Relaxed structures: amorphous Si52La24Ti17Ca7 oxide

A learned potential made each cell by melting and quenching, and DFT then relaxed it at 0 K.

A cell of the glass, with its volume free (Ca3La8O63Si18Ti6), relaxed in r2SCAN+rVV10:
98
Lattice="11.0807 0 0 0 11.0807 0 0 0 11.0807" pbc="T T T"
La 3.153 2.112 0.164
O 2.922 9.153 0.315
Si 8.104 1.266 0.371
O 1.589 3.712 0.424
La 0.812 10.115 0.391
O 10.617 5.423 0.512
O 8.893 2.646 0.624
O 4.718 4.306 0.56
Ti 9.678 6.993 0.584
O 5.285 6.926 1.132
O 5.237 9.957 1.175
Ca 7.682 4.481 1.314
Ti 1.135 5.078 1.483
O 8.311 6.668 1.647
Si 3.709 9.764 1.583
O 2.695 5.991 1.656
O 7.656 0.525 1.761
O 2.99 0.145 1.86
Ti 4.463 5.652 1.985
O 10.84 7.8 1.995
La 6.763 8.414 2.13
O 3.358 2.707 2.618
O 8.988 9.544 2.825
O 3.642 8.818 2.871
O 5.926 4.717 2.973
Si 8.336 0.011 3.144
O 0.725 4.454 3.081
Si 10.422 8.779 3.199
O 0.354 10.066 3.172
Ti 2.974 1.246 3.432
O 8.275 3.895 3.524
O 1.081 1.418 3.57
O 9.35 1.022 3.766
O 4.115 6.391 3.864
O 7.016 10.539 3.986
Si 3.35 7.821 4.092
Si 6.827 4.108 4.156
La 10.424 3.036 4.314
O 1.79 7.473 4.315
Si 0.794 0.007 4.408
O 6.737 7.955 4.518
O 10.431 8.143 4.678
O 2.329 10.672 4.706
O 4.33 1.086 4.761
Ca 2.224 5.034 4.814
O 6.206 2.806 4.92
Si 7.1 9.378 5.149
O 3.977 8.485 5.407
Si 0.592 7.424 5.482
O 6.923 5.048 5.571
O 11.064 0.2 5.765
Si 4.977 2.193 5.757
O 1.226 3.185 5.817
O 0.389 5.906 5.823
O 8.477 9.525 5.979
O 3.773 3.23 6.16
O 9.114 3.616 6.385
O 6.102 9.679 6.424
La 5.403 7.047 6.454
La 3.72 10.529 6.556
O 1.125 8.392 6.728
Si 7.803 4.523 6.844
O 3.404 5.907 6.764
Si 2.308 2.882 6.95
O 8.445 0.967 7.076
O 5.351 1.381 7.108
O 2.248 1.356 7.493
Ti 7.761 10.38 7.472
Si 8.769 2.451 7.581
O 7.92 5.842 7.72
O 7.358 3.288 7.885
La 0.135 0.252 8.029
O 3.427 8.686 8.149
O 2.197 3.998 8.186
Si 2.808 5.528 8.214
Si 1.836 8.253 8.223
O 9.995 2.349 8.579
O 1.761 6.687 8.727
O 6.317 7.473 8.736
O 8.989 9.718 8.676
O 6.461 10.692 8.734
Ti 5.626 1.319 9.074
O 1.074 9.392 9.102
Si 7.386 6.356 9.203
O 4.052 5.563 9.301
O 4.808 3.051 9.438
O 4.252 0.447 9.726
O 6.583 5.114 9.974
La 5.064 9.12 9.99
Si 5.046 4.527 10.067
O 8.676 6.656 10.069
Si 8.749 9.659 10.305
O 1.042 1.053 10.501
O 6.81 1.563 10.527
Ca 10.785 3.035 10.543
O 9.117 0.148 10.742
O 9.983 8.806 10.919
O 7.375 9.122 10.905

A cell of the glass, with its volume free (Ca2La8O62Si18Ti6), relaxed in r2SCAN+rVV10:
96
Lattice="10.8665 0 0 0 10.8665 0 0 0 10.8665" pbc="T T T"
O 7.536 5.671 0.053
O 3.6 4.515 0.354
O 2.414 10.588 0.511
La 4.055 1.92 0.589
La 6.268 7.692 0.725
O 0.619 6.847 0.831
O 8.613 8.15 0.937
O 8.217 0.147 1.09
O 10.718 9.937 1.289
O 6.272 2.137 1.442
Ti 9.848 1.148 1.587
Si 1.295 10.517 1.757
La 7.477 4.223 1.91
Si 3.061 4.702 1.885
O 0.927 1.239 2.038
O 1.398 4.669 2.026
Si 0.253 5.892 2.088
O 9.055 2.506 2.227
O 9.632 5.286 2.25
Ti 8.713 9.239 2.301
O 4.508 10.86 2.357
O 3.528 3.279 2.526
O 6.026 6.112 2.532
O 6.95 9.273 2.537
O 3.535 6.035 2.633
O 1.973 9.868 3.071
La 6.748 0.667 3.167
O 9.326 0.104 3.369
O 0.382 6.754 3.45
O 4.076 8.113 3.63
Si 4.95 6.65 3.655
Ti 3.772 10.03 3.684
La 1.708 2.634 4.001
O 8.951 8.349 4.005
O 7.946 4.027 4.323
Ca 2.246 6.889 4.53
O 3.488 1.05 4.584
La 9.326 5.936 4.614
O 6.204 7.319 4.685
Si 9.584 0.783 4.865
O 4.278 5.721 4.92
O 5.281 9.969 4.908
O 10.864 1.68 5.015
O 8.183 1.554 5.113
O 5.956 2.08 5.089
O 1.4 4.675 5.063
Si 7.313 3.106 5.531
Si 8.872 8.908 5.529
Si 4.465 1.796 5.628
Si 5.93 8.633 5.571
O 9.754 10.266 5.804
O 3.809 3.274 5.933
O 6.195 4.306 6.041
Si 4.666 4.697 6.13
O 7.381 9.278 6.053
O 9.523 7.722 6.384
O 2.45 9.83 6.411
O 10.26 4.65 6.65
Si 1.012 5.043 6.581
O 1.316 6.619 6.704
O 4.513 0.789 6.951
O 8.111 3.193 6.977
O 5.252 8.185 7.002
Si 3.005 0.143 7.311
O 2.147 1.525 7.286
La 0.549 8.787 7.395
O 4.268 5.432 7.538
Si 9.466 3.638 7.691
O 1.669 4.085 7.718
O 10.267 2.289 8.05
Ti 5.783 6.82 8.34
Si 2.214 2.721 8.393
O 6.895 5.4 8.404
La 5.992 10.195 8.51
O 3.235 10.504 8.859
O 0.084 10.688 8.872
O 9.266 4.558 9.016
O 3.623 3.173 9.057
O 6.782 8.062 9.194
O 7.905 0.183 9.313
Si 10.798 1.37 9.286
O 10.684 7.71 9.323
Ti 3.5 5.127 9.402
Si 7.762 4.749 9.623
O 1.885 5.887 9.597
O 1.378 2.108 9.654
O 4.706 6.473 9.804
O 5.649 1.044 10.049
O 2.159 8.368 10.033
O 7.402 3.227 10.137
Si 1.048 7.161 10.186
Ca 9.43 9.506 10.186
Si 3.137 9.615 10.261
Ti 7.338 1.397 10.589
O 9.884 1.57 10.61
O 4.662 9.279 10.564

A cell of the glass, with its volume free (Ca2La8O62Si18Ti6), relaxed in r2SCAN+rVV10:
96
Lattice="10.9761 0 0 0 10.9761 0 0 0 10.9761" pbc="T T T"
O 4.69 2.365 0.148
O 10.839 7.027 0.078
Si 0.167 5.388 0.217
Si 1.486 0.915 0.289
O 1.223 10.277 0.502
La 8.851 1.675 0.612
O 5.2 8.989 0.625
O 0.15 1.755 0.729
Si 6.711 9.698 0.708
O 6.537 0.361 0.755
O 3.261 6.011 1.289
O 2.543 1.492 1.395
Ti 7.361 5.051 1.49
O 8.212 3.548 1.733
O 0.148 4.876 1.723
O 5.589 4.933 2
O 2.792 8.792 1.959
O 7.465 9.099 1.989
Si 1.331 9.522 1.971
Si 4.378 8.896 2.098
La 4.636 1.417 2.432
Si 4.396 5.928 2.413
O 8.066 6.412 2.473
O 0.273 8.45 2.572
O 4.975 7.456 2.68
O 9.466 0.676 2.797
O 4.81 10.213 2.869
La 0.851 2.133 3.047
O 1.145 10.749 3.04
Ca 10.298 6.388 3.182
Ti 7.447 7.929 3.51
O 7.088 1.715 3.673
O 3.708 5.273 3.747
Si 8.667 1.385 3.977
O 2.918 1.494 4.186
O 9.583 2.711 4.253
O 9.022 8.007 4.295
O 5.116 3.146 4.396
La 10.632 9.727 4.543
O 6.799 9.312 4.833
O 6.768 6.71 4.859
Si 4.246 4.392 4.996
Si 6.378 2.336 5.06
O 2.796 9.927 5.164
O 8.697 0.413 5.299
O 0.609 3.773 5.251
O 9.51 5.214 5.279
Si 2.493 0.563 5.424
O 4.315 7.682 5.358
Si 9.909 3.685 5.545
O 0.867 0.669 5.663
O 5.882 0.973 5.83
O 7.371 3.245 5.839
O 3.06 3.748 5.843
Si 5.562 6.795 5.938
O 0.165 7.929 6.031
O 5.04 5.264 6.08
Si 3.612 8.914 6.113
Ti 7.291 10.399 6.094
Si 1.645 4.241 6.428
O 1.664 5.838 6.645
La 8.585 6.834 6.616
O 3.171 0.92 6.886
O 9.832 2.868 6.927
O 4.734 9.66 7.005
Si 1.222 7.342 7.08
O 8.599 9.374 7.093
O 2.59 8.247 7.212
O 6.163 7.289 7.349
Ti 4.889 0.548 7.633
O 1.463 3.448 7.813
O 6.921 0.058 7.932
La 0.347 1.361 7.906
Ca 7.77 2.681 7.919
O 8.197 4.885 8.16
O 5.216 2.216 8.412
O 0.572 7.28 8.551
Ti 8.497 10.136 8.827
O 9.273 0.767 9.037
O 9.06 7.002 9.161
La 4.858 8.368 9.169
La 3.313 3.353 9.352
O 4.765 10.863 9.351
O 10.091 9.307 9.538
Si 8.629 5.448 9.579
Si 10.451 7.753 9.645
O 1.855 1.33 9.746
O 4.117 5.426 9.769
O 7.29 2.376 10.091
Ti 5.792 1.413 10.171
O 9.97 4.707 10.232
O 2.98 7.707 10.194
O 7.329 9.408 10.192
O 1.645 5.204 10.462
O 7.484 5.562 10.707
Si 2.997 6.183 10.657

A cell of the glass, with its volume free (Ca3La8O63Si18Ti6), relaxed in r2SCAN+rVV10:
98
Lattice="11.2108 0 0 0 11.2108 0 0 0 11.2108" pbc="T T T"
O 4.204 2.902 0.091
O 3.407 10.955 0.149
Ti 3.086 1.576 0.452
O 1.297 2.266 0.782
O 10.255 3.697 0.809
Si 3.119 9.481 0.855
O 6.293 7.382 1.096
O 10.4 6.348 1.476
O 1.876 6.557 1.528
Ti 0.405 7.726 1.526
O 1.779 9.379 1.777
O 4.368 9.162 1.867
Si 10.086 4.855 1.97
Si 5.247 7.868 2.23
O 3.356 1.283 2.345
O 8.492 4.792 2.303
O 4.349 6.571 2.475
Si 2.831 6.097 2.815
O 5.815 0.084 2.902
O 2.8 4.523 3.07
O 10.864 8.602 3.098
O 6.489 3.415 3.205
O 10.974 4.45 3.246
La 1.451 2.787 3.332
Si 4.323 0.528 3.427
Si 7.595 4.555 3.598
O 6.119 8.332 3.55
O 8.629 10.039 3.63
O 8.62 7.432 3.878
O 0.424 0.321 3.952
O 6.65 5.803 4.023
Si 9.548 8.756 3.999
O 2.406 6.964 4.138
Ti 7.076 10.865 4.147
La 1.83 9.362 4.198
O 3.637 10.595 4.278
Si 7.068 7.313 4.405
O 4.746 1.719 4.507
Si 6.097 2.611 4.531
O 7.391 1.524 4.717
O 8.424 4.154 4.961
O 2.058 1.73 5.4
O 10.571 2.495 5.385
Ca 10.6 4.804 5.479
Ti 0.234 0.773 5.6
O 9.948 8.839 5.595
O 6.566 10.458 5.751
O 5.919 3.387 5.906
O 1.516 4.153 5.901
Ti 8.875 2.001 5.963
O 6.983 7.506 5.972
O 9.539 0.373 6.212
O 1.017 7.776 6.316
O 0.825 10.315 6.317
La 2.701 6.13 6.464
Si 2.048 2.807 6.631
Si 0.007 8.952 6.71
La 7.214 5.058 7.063
La 5.346 1.273 7.15
La 8.032 9.178 7.326
O 7.988 2.366 7.5
O 3.365 3.171 7.514
O 5.081 5.811 7.49
O 1.102 1.826 7.636
O 10.081 4.369 7.645
O 3.371 0.287 7.749
O 8.48 6.943 8.023
O 10.44 9.078 8.097
O 1.245 5.613 8.278
O 3.419 7.508 8.398
Si 2.097 0.869 8.564
O 5.956 10.574 8.597
Si 11.112 4.869 8.767
O 5.615 2.953 8.924
Si 4.61 6.498 8.868
Ca 3.795 9.665 9.102
O 8.425 10.511 9.34
O 1.385 10.839 9.267
Ti 4.032 3.417 9.48
O 7.835 4.965 9.536
Si 8.754 6.318 9.49
O 5.777 7.342 9.64
O 2.722 1.87 9.719
O 10.321 5.954 9.75
O 0.458 3.732 9.845
O 3.914 5.306 9.778
La 8.122 2.647 9.858
Si 6.914 10.767 9.917
La 10.608 10.269 10.135
Ca 1.888 6.754 10.193
O 10.304 1.551 10.54
O 6.833 0.983 10.614
O 8.251 7.46 10.566
Si 6.717 7.902 10.859
O 3.156 8.451 10.852
O 6.556 9.51 10.904
Si 0.017 2.766 11.077
O 0.197 8.276 11.098

A cell of the glass, with its volume free (Ca2La10O67Si19Ti6), relaxed in r2SCAN+rVV10:
104
Lattice="11.4265 0 0 0 11.4265 0 0 0 11.4265" pbc="T T T"
Ti 5.546 4.196 0.42
O 9.325 5.255 0.38
O 4.68 10.854 0.37
O 8.75 7.87 0.565
O 5.634 8.497 0.741
La 9.684 10.197 0.742
O 0.894 4.829 0.79
Si 0.98 6.407 0.891
La 1.872 2.9 1.139
O 5.998 1.682 1.204
Si 9.473 6.625 1.306
La 8.639 2.537 1.397
O 11.043 2.052 1.55
O 3.792 4.618 1.476
O 11.054 7.064 1.47
O 3.472 1.12 1.805
O 2.275 6.839 1.833
Ca 2.594 10.428 1.793
O 6.417 4.313 2.121
Si 5.485 8.262 2.337
Si 4.949 1.339 2.399
Si 3.492 5.915 2.386
O 8.872 0.545 2.464
O 0.487 10.764 2.499
O 4.879 6.778 2.563
O 8.933 6.158 2.738
O 4.325 9.287 2.977
O 6.841 8.488 3.133
O 9.775 9.358 3.108
O 5.566 0.082 3.257
Ti 11.127 1.486 3.263
O 4.913 2.548 3.494
O 1.286 2.172 3.59
Si 6.076 3.652 3.557
Si 11.069 10.096 3.738
O 3.108 5.437 3.899
O 7.534 3.081 3.967
La 8.008 10.574 4.001
Si 4.732 10.401 4.146
O 10.102 2.731 4.273
La 7.509 6.436 4.321
O 10.586 0.015 4.56
O 5.603 4.796 4.613
O 3.287 10.985 4.59
O 0.393 9.142 4.786
Si 8.74 3.089 5.136
Si 4.144 5.428 5.156
O 5.731 10.01 5.312
O 8.801 4.592 5.746
Ca 1.516 2.811 5.783
O 4.497 6.824 5.795
O 8.267 7.792 5.908
O 8.404 1.794 6.058
O 3.511 4.242 6.092
Si 2.741 10.969 6.182
O 1.521 0.562 6.317
Si 0.762 8.747 6.321
O 8.661 10.356 6.267
O 2.307 9.349 6.402
O 0.447 7.234 6.619
O 5.414 2.413 6.735
La 10.336 0.577 6.981
Si 8.232 8.978 7.032
La 6.485 0.473 7.194
O 4.003 11.089 7.18
Si 4.221 3.297 7.275
La 9.91 6.212 7.392
La 4.605 8.608 7.364
O 11.377 9.691 7.459
O 11.404 2.643 7.594
O 2.887 2.455 7.673
O 6.81 9.366 7.713
O 9.1 8.308 8.231
O 5.903 6.777 8.365
O 4.604 4.254 8.501
O 8.497 0.417 8.559
O 0.054 5.174 8.751
O 0.714 0.141 8.962
Ti 2.058 1.428 8.975
Si 0.425 9.959 9.047
O 1.812 9.109 9.15
Ti 11.301 3.532 9.184
O 3.318 7.052 9.243
O 8.423 5.772 9.337
Ti 4.765 5.867 9.272
O 5.159 9.143 9.682
O 6.335 0.861 9.84
La 7.429 7.98 9.947
O 3.341 0.8 10.02
O 9.63 3.445 9.979
Si 7.914 0.272 10.054
O 1.329 2.665 10.105
Si 2.357 7.977 10.161
O 10.912 9.692 10.286
Si 8.625 4.645 10.446
O 7.82 10.185 10.628
O 1.228 7.116 10.873
Ti 4.922 1.147 10.973
O 4.475 2.959 11.028
O 7.278 3.871 11.028
O 5.439 5.794 10.97
O 8.808 0.989 11.173
Si 4.695 9.385 11.156
O 3.134 8.835 11.363

A cell of the glass, with its volume free (Ca3La8O63Si18Ti6), relaxed in r2SCAN+rVV10:
98
Lattice="11.0616 0 0 0 11.0616 0 0 0 11.0616" pbc="T T T"
O 1.989 1.801 0.044
La 2.837 6.174 0.013
O 8.885 2.496 0.247
O 4.137 3.387 0.209
O 1.351 8.16 0.18
Si 6.144 10.203 0.192
O 6.772 0.59 0.343
O 7.272 8.98 0.454
La 10.466 1.04 0.607
O 10.059 9.365 1.01
Si 3.198 2.326 1.059
O 4.222 1.079 1.238
Si 0.142 8.195 1.231
O 5.1 9.739 1.391
O 10.569 6.702 1.474
O 6.465 5.071 1.737
O 3.806 5.585 1.909
Ca 6.198 7.488 1.957
Si 4.174 10.824 2.134
La 7.559 3.12 2.175
O 2.666 10.264 2.165
O 2.531 2.723 2.426
Si 5.106 5.008 2.683
Si 9.572 6.35 2.746
O 0.701 8.611 2.705
O 9.28 0.969 2.802
O 9.433 4.709 2.821
O 8.36 7.375 2.757
Ca 8.588 9.674 2.945
O 5.122 3.487 3.25
Si 1.52 9.872 3.218
O 0.607 0.156 3.37
O 4.733 0.104 3.626
O 6.527 9.166 3.687
O 11.055 2.696 3.798
O 5.388 6.175 3.812
Si 10.478 1.204 3.865
O 10.377 6.496 4.194
Ti 10.773 4.463 4.33
La 3.464 2.51 4.603
O 1.499 4.983 4.615
O 2.206 9.405 4.595
Si 5.882 10.358 4.561
O 7.086 0.442 4.836
O 7.463 3.162 4.773
O 9.842 9.287 4.904
O 10.094 0.809 5.39
O 8.107 6.037 5.585
Ti 9.373 7.469 5.618
Si 6.883 1.877 5.683
La 5.942 7.159 5.697
O 9.946 4.183 5.845
O 5.183 9.716 5.85
O 2.832 0.547 6.007
O 5.304 1.863 5.993
Si 2.2 5.296 6.033
Si 2.204 10.162 6.004
Si 10.224 10.39 6.028
O 3.063 6.715 6.216
Ti 8.106 4.254 6.289
O 3.176 4.068 6.414
O 7.774 8.559 6.353
O 0.678 10.189 6.59
O 7.751 2.362 6.998
O 10.372 7.367 6.977
O 6.449 4.974 7.206
O 2.856 9.183 7.152
O 1.152 5.195 7.277
O 9.413 10.248 7.413
Si 7.876 9.669 7.545
Si 3.241 7.637 7.565
O 6.95 10.969 7.693
La 4.598 0.183 7.752
O 4.829 7.661 7.951
O 8.63 4.551 8.314
Ti 2.254 4.101 8.429
O 2.213 2.282 8.489
Si 7.114 5.056 8.697
Ca 10.538 5.874 8.707
O 2.303 7.3 8.803
O 7.689 8.835 8.922
La 0.872 9.285 9.044
O 3.953 4.58 9.082
O 5.138 1.981 9.194
O 2.769 10.884 9.336
La 7.687 1.665 9.391
O 7.074 6.495 9.37
Ti 5.867 7.918 9.527
O 0.371 0.606 9.558
Si 1.891 1.138 9.593
Si 4.884 3.437 9.805
O 6.442 4.007 9.801
O 1.312 4.699 9.806
O 10.132 7.978 9.766
O 5.454 9.812 9.831
O 9.106 10.812 10.112
Ti 8.872 9.098 10.427
O 4.936 7.297 10.85
